Relaxed structures from a DFT study of Ta in place of Hf paired with N in place of O at the 180° domain wall on (010) in polar orthorhombic (Pca21) Hf0.5Zr0.5O2

They can include metastable forms and reference structures, such as a clean host or a free molecule. Learned potentials proposed many of the starting structures, and made any amorphous part.

The defect with the wall at one place (Hf35NO143TaZr36), relaxed in r2SCAN+rVV10:
216
Lattice="5.0629 5.2509 0 -5.0629 5.2509 0 -0.0001 0.0004 45.5355" pbc="T T T"
O 1.231 3.781 0
O -1.282 4.111 0.006
O 3.781 4.111 0.006
O -3.837 6.328 0.012
O 1.226 6.328 0.012
O 1.231 9.032 0
Hf 0.028 2.554 1.208
Zr -2.475 5.348 1.227
Zr 2.588 5.348 1.227
Hf 0.028 7.805 1.208
O 1.751 1.945 2.241
O 1.751 7.196 2.241
O -0.773 6.048 2.275
O 4.29 6.048 2.275
O -0.842 3.455 2.801
O -3.374 4.535 2.848
O 1.689 4.535 2.848
O -0.842 8.706 2.801
Zr -2.558 2.785 3.885
Zr 2.505 2.785 3.886
Hf -0.03 5.123 3.899
Hf -0.03 10.374 3.899
O -1.266 1.444 4.902
O -3.812 6.461 4.899
O 1.251 6.461 4.899
O -1.266 6.695 4.902
O 1.252 3.845 5.257
O -1.261 4.058 5.256
O 3.801 4.058 5.256
O 1.252 9.095 5.257
Hf -0.006 2.475 6.251
Zr -2.537 5.418 6.26
Zr 2.525 5.418 6.26
Hf -0.006 7.726 6.252
O 1.812 1.958 7.24
O 1.813 7.209 7.24
O -0.706 5.98 7.266
O 4.356 5.98 7.267
O -0.709 3.355 7.941
O -0.709 8.606 7.941
O -3.249 4.579 7.968
O 1.814 4.579 7.968
Zr -2.534 2.789 8.944
Zr 2.528 2.789 8.944
Hf -0.006 5.089 8.949
Hf -0.006 10.34 8.949
O -1.256 1.405 9.933
O -3.802 6.47 9.931
O 1.261 6.47 9.93
O -1.256 6.657 9.932
O 1.262 3.845 10.32
O -1.252 4.029 10.32
O 3.81 4.03 10.319
O 1.263 9.096 10.32
Hf 0.003 2.456 11.291
Zr -2.53 5.409 11.301
Zr 2.533 5.409 11.3
Hf 0.002 7.706 11.291
O 1.827 1.945 12.281
O -0.691 5.964 12.306
O 4.368 5.967 12.31
O 1.825 7.195 12.282
O -0.684 3.336 12.988
O -3.224 4.567 13.012
O 1.839 4.569 13.013
O -0.686 8.587 12.987
Zr -2.509 2.771 13.984
Zr 2.551 2.772 13.987
Hf 0.017 5.077 13.99
Hf 0.015 10.326 13.99
O -1.234 1.398 14.995
O -3.785 6.446 14.979
O 1.282 6.448 14.987
O -1.234 6.648 14.984
O 1.282 3.818 15.353
O -1.229 4.027 15.359
O 3.833 4.031 15.36
O 1.284 9.066 15.351
Hf 0.016 2.456 16.338
Zr -2.52 5.382 16.348
Hf 0.021 7.701 16.339
Zr 2.543 5.39 16.356
O 1.788 1.893 17.345
O -0.751 5.999 17.403
O 4.304 6.015 17.437
O 1.782 7.145 17.38
O -0.686 3.346 18.01
O -3.239 4.511 18.018
O 1.82 4.519 18.015
O -0.694 8.609 17.994
Zr -2.429 2.713 19.045
Zr 2.61 2.721 19
Hf 0.058 5.103 19.027
Hf 0.075 10.333 19.023
O -3.704 6.374 20.065
O 1.349 6.35 20.123
O -1.179 6.723 20.148
O -1.19 1.461 20.279
O 1.301 3.703 20.31
O 3.837 4.129 20.326
O -1.24 4.154 20.31
O 1.285 8.938 20.325
Hf 0.062 2.581 21.501
Zr -2.592 5.292 21.469
Zr 2.52 5.257 21.475
Hf -0.001 7.772 21.47
O -1.214 6.203 22.734
O 1.303 6.758 22.695
N 1.201 1.398 22.767
O -1.205 3.493 22.809
O -3.759 4.115 22.789
O 1.309 4.149 22.756
O -1.156 8.785 22.816
O 3.722 6.085 23
Ta -4.929 5.174 23.924
Hf 0.019 5.158 23.994
Zr -2.582 7.8 23.965
Zr 2.53 7.784 24.064
O 1.232 3.655 25.225
O -1.32 4.222 25.227
O 3.835 4.32 25.217
O 1.198 8.941 25.194
O 0.967 1.003 25.338
O 1.046 6.335 25.311
O -1.527 6.821 25.44
O -1.55 1.627 25.582
Hf -0.135 2.793 26.529
Zr -2.667 5.166 26.53
Zr 2.423 5.189 26.495
Hf -0.156 8.028 26.482
O 3.211 3.403 27.515
O 0.668 4.516 27.539
O -1.836 3.433 27.57
O 0.673 9.742 27.551
O 0.742 1.851 28.085
O 0.724 7.122 28.084
O -1.804 6.028 28.151
O 3.245 6.008 28.18
Hf -0.064 0.175 29.18
Hf -0.061 5.432 29.174
Zr -2.587 7.765 29.172
Zr 2.462 7.755 29.179
O 1.183 3.855 30.176
O -1.329 4.085 30.193
O 3.733 4.077 30.183
O 1.182 9.105 30.187
O 1.182 1.239 30.532
O 1.178 6.486 30.537
O -1.335 6.703 30.544
O -1.333 1.449 30.555
Hf -0.067 2.816 31.537
Zr -2.602 5.124 31.542
Zr 2.461 5.122 31.542
Hf -0.069 8.063 31.541
O -1.884 3.329 32.528
O 3.178 3.328 32.524
O 0.641 4.553 32.55
O 0.637 9.805 32.55
O 0.645 1.925 33.224
O 0.645 7.176 33.226
O -1.873 5.95 33.251
O 3.186 5.947 33.254
Hf -0.054 0.186 34.236
Hf -0.053 5.436 34.236
Zr -2.584 7.734 34.227
Zr 2.479 7.734 34.227
O 1.204 3.862 35.217
O -1.311 4.048 35.217
O 3.752 4.047 35.216
O 1.204 9.113 35.217
O -1.315 1.423 35.605
O -3.861 6.486 35.602
O 1.202 6.485 35.603
O -1.315 6.674 35.604
Hf -0.046 2.803 36.579
Zr -2.58 5.104 36.584
Zr 2.483 5.104 36.584
Hf -0.046 8.053 36.579
O -1.863 3.315 37.569
O 0.66 4.535 37.597
O -1.863 8.566 37.569
O 0.66 9.786 37.596
O 0.652 1.913 38.269
O -1.867 5.934 38.295
O 3.195 5.934 38.295
O 0.651 7.164 38.269
Hf -0.05 0.166 39.276
Hf -0.05 5.417 39.276
Zr -2.581 7.725 39.267
Zr 2.482 7.725 39.267
O 1.209 3.834 40.282
O -1.305 4.048 40.28
O 3.758 4.048 40.28
O 1.209 9.085 40.282
O -1.31 1.432 40.637
O -3.855 6.447 40.634
O 1.208 6.446 40.634
O -1.31 6.683 40.637
Hf -0.025 2.769 41.629
Zr -2.561 5.107 41.642
Zr 2.502 5.107 41.642
Hf -0.025 8.02 41.629
O -1.737 3.362 42.692
O -4.268 4.431 42.74
O 0.794 4.43 42.74
O -1.737 8.613 42.692
O 0.714 1.841 43.258
O -1.81 5.949 43.293
O 3.253 5.949 43.293
O 0.714 7.092 43.258
Zr 2.412 2.545 44.299
Hf -0.09 5.337 44.319
Hf 4.973 5.337 44.319
Zr 2.412 7.796 44.299
O -1.294 1.565 45.523
O -1.294 6.816 45.523

The defect with the wall at one place (Hf35NO143TaZr36), relaxed in r2SCAN+rVV10:
216
Lattice="5.0629 5.2509 0 -5.0629 5.2509 0 -0.0001 0.0004 45.5355" pbc="T T T"
O -1.298 4.1 0.019
O 3.765 4.1 0.019
O -3.841 6.315 0.023
O 1.222 6.314 0.023
Hf 0.01 2.557 1.217
Zr -2.476 5.347 1.244
Zr 2.586 5.347 1.244
Hf 0.01 7.808 1.217
O 1.736 1.958 2.243
O 1.736 7.209 2.243
O -0.793 6.068 2.285
O 4.27 6.068 2.285
O -0.875 3.478 2.797
O -3.408 4.547 2.847
O 1.655 4.547 2.847
O -0.875 8.729 2.797
Zr -2.586 2.802 3.894
Zr 2.477 2.802 3.894
Hf -0.056 5.139 3.913
Hf -0.056 10.39 3.913
O -1.293 1.466 4.905
O -3.84 6.481 4.903
O 1.223 6.481 4.903
O -1.293 6.717 4.905
O 1.22 3.865 5.26
O -1.296 4.08 5.258
O 3.767 4.08 5.258
O 1.219 9.116 5.259
Hf -0.04 2.501 6.265
Zr -2.57 5.443 6.271
Zr 2.493 5.443 6.271
Hf -0.04 7.752 6.265
O 1.778 1.986 7.244
O 1.778 7.237 7.244
O -0.743 6.007 7.27
O 4.32 6.007 7.27
O -0.753 3.386 7.944
O -0.754 8.637 7.944
O -3.296 4.609 7.971
O 1.767 4.609 7.971
Zr -2.583 2.823 8.956
Zr 2.479 2.823 8.955
Hf -0.053 5.121 8.963
Hf -0.053 10.372 8.963
O 1.212 1.256 9.934
O -1.304 1.44 9.935
O 1.212 6.508 9.933
O -1.304 6.691 9.934
O 1.21 3.884 10.326
O -1.307 4.064 10.324
O 3.756 4.065 10.324
O 1.209 9.134 10.325
Hf -0.051 2.494 11.305
Zr 2.481 5.45 11.311
Zr -2.582 5.45 11.312
Hf -0.052 7.745 11.303
O 1.781 1.993 12.279
O -0.74 6.001 12.304
O 4.321 6.002 12.306
O 1.779 7.243 12.279
O -0.743 3.378 12.996
O -3.288 4.615 13.021
O 1.777 4.618 13.023
O -0.746 8.629 12.995
Zr -2.586 2.825 13.997
Zr 2.478 2.826 14
Hf -0.055 5.121 14.005
Hf -0.057 10.368 14.005
O 1.207 1.258 14.969
O -1.308 1.436 14.976
O 1.209 6.513 14.976
O -1.306 6.689 14.971
O 1.205 3.889 15.37
O -1.311 4.061 15.366
O 3.753 4.063 15.373
O 1.205 9.135 15.366
Hf -0.054 2.493 16.338
Zr -2.588 5.449 16.349
Hf -0.052 7.744 16.348
Zr 2.476 5.457 16.357
O 1.788 1.998 17.303
O -0.745 5.997 17.334
O 1.781 7.244 17.329
O 4.318 6.005 17.354
O -0.741 3.37 18.034
O -0.75 8.621 18.046
O -3.294 4.606 18.058
O 1.781 4.618 18.07
Zr 2.465 2.822 19.031
Hf -0.072 5.12 19.038
Hf -0.063 10.362 19.046
Zr -2.572 2.837 19.059
O 1.195 1.27 19.947
O 1.193 6.53 20.012
O -1.309 6.685 20
O -1.312 1.416 20.076
O 1.193 3.913 20.402
O -1.31 4.075 20.383
O 3.745 4.058 20.438
O 1.196 9.15 20.421
Hf -0.011 2.502 21.399
Zr 2.438 5.443 21.369
Zr -2.604 5.507 21.397
Hf -0.067 7.745 21.366
N 1.791 1.985 22.343
O -0.711 6.012 22.396
O 1.781 7.244 22.354
O 4.314 5.964 22.505
O -0.795 3.399 23.051
O -3.369 4.611 23.136
O 1.784 4.644 23.105
O -0.651 8.659 23.123
Zr 2.502 2.791 23.994
Zr -2.576 2.799 24.057
Hf -0.03 5.111 24.071
Ta -0.025 10.368 24.066
O -1.273 1.436 25.047
O -3.889 6.394 25.079
O 1.222 6.473 25.086
O -1.307 6.704 25.092
O 1.246 3.815 25.427
O -1.288 4.073 25.433
O 3.847 4.175 25.389
O 1.223 9.085 25.426
Hf -0.055 2.504 26.422
Zr 2.478 5.41 26.445
Hf -0.056 7.747 26.421
Zr -2.577 5.398 26.451
O 1.652 1.9 27.473
O -0.879 6.094 27.546
O 4.169 6.108 27.546
O 1.647 7.155 27.483
O -0.806 3.434 28.042
O -0.83 8.699 28.012
O -3.346 4.559 28.084
O 1.716 4.565 28.079
Zr -2.482 2.702 29.093
Zr 2.572 2.705 29.086
Hf 0 5.171 29.123
Hf -0.002 10.423 29.115
O -1.299 1.462 30.317
O 1.209 3.675 30.306
O -1.309 4.166 30.345
O 3.756 4.163 30.335
O -3.852 6.379 30.333
O 1.212 6.378 30.343
O -1.298 6.718 30.305
O 1.207 8.924 30.304
Hf -0.096 2.677 31.541
Hf -0.096 7.924 31.538
Zr -2.674 5.137 31.565
Zr 2.397 5.135 31.564
O -1.819 3.281 32.57
O 0.709 4.419 32.606
O -1.819 8.532 32.565
O 0.705 9.669 32.605
O 0.792 1.756 33.116
O 0.789 7.011 33.12
O -1.74 5.943 33.165
O 3.322 5.942 33.169
Hf -0.03 0.097 34.234
Hf -0.03 5.348 34.233
Zr -2.563 7.687 34.215
Zr 2.499 7.687 34.216
O 1.207 3.77 35.229
O -1.31 4.011 35.228
O 3.753 4.01 35.227
O 1.206 9.022 35.229
O -1.305 1.376 35.58
O -3.854 6.407 35.577
O 1.208 6.406 35.579
O -1.306 6.627 35.578
Hf -0.045 2.737 36.587
Zr 2.485 5.05 36.595
Zr -2.578 5.05 36.595
Hf -0.045 7.987 36.587
O -1.851 3.262 37.576
O 0.67 4.475 37.602
O -1.851 8.513 37.576
O 0.67 9.726 37.602
O 0.674 1.848 38.259
O -1.848 5.889 38.286
O 3.215 5.889 38.286
O 0.673 7.1 38.259
Hf -0.043 0.112 39.282
Hf -0.043 5.363 39.282
Zr -2.576 7.678 39.276
Zr 2.487 7.678 39.276
O 1.208 3.784 40.283
O -1.307 4.005 40.282
O 3.756 4.005 40.282
O 1.208 9.035 40.283
O -1.304 1.387 40.635
O -3.851 6.401 40.633
O 1.212 6.401 40.633
O -1.304 6.638 40.635
Hf -0.028 2.728 41.635
Hf -0.028 7.979 41.635
Zr -2.561 5.066 41.655
Zr 2.502 5.066 41.655
O -1.744 3.318 42.691
O 0.785 4.395 42.74
O -1.744 8.569 42.691
O 0.785 9.646 42.74
O 0.715 1.801 43.257
O -1.813 5.909 43.298
O 3.25 5.909 43.298
O 0.715 7.052 43.257
Zr 2.401 2.521 44.307
Hf -0.086 5.311 44.332
Hf 4.976 5.311 44.332
Zr 2.401 7.772 44.307
O -1.293 1.552 45.519
O 1.21 3.767 45.518
O -1.293 6.803 45.519
O 1.21 9.018 45.518
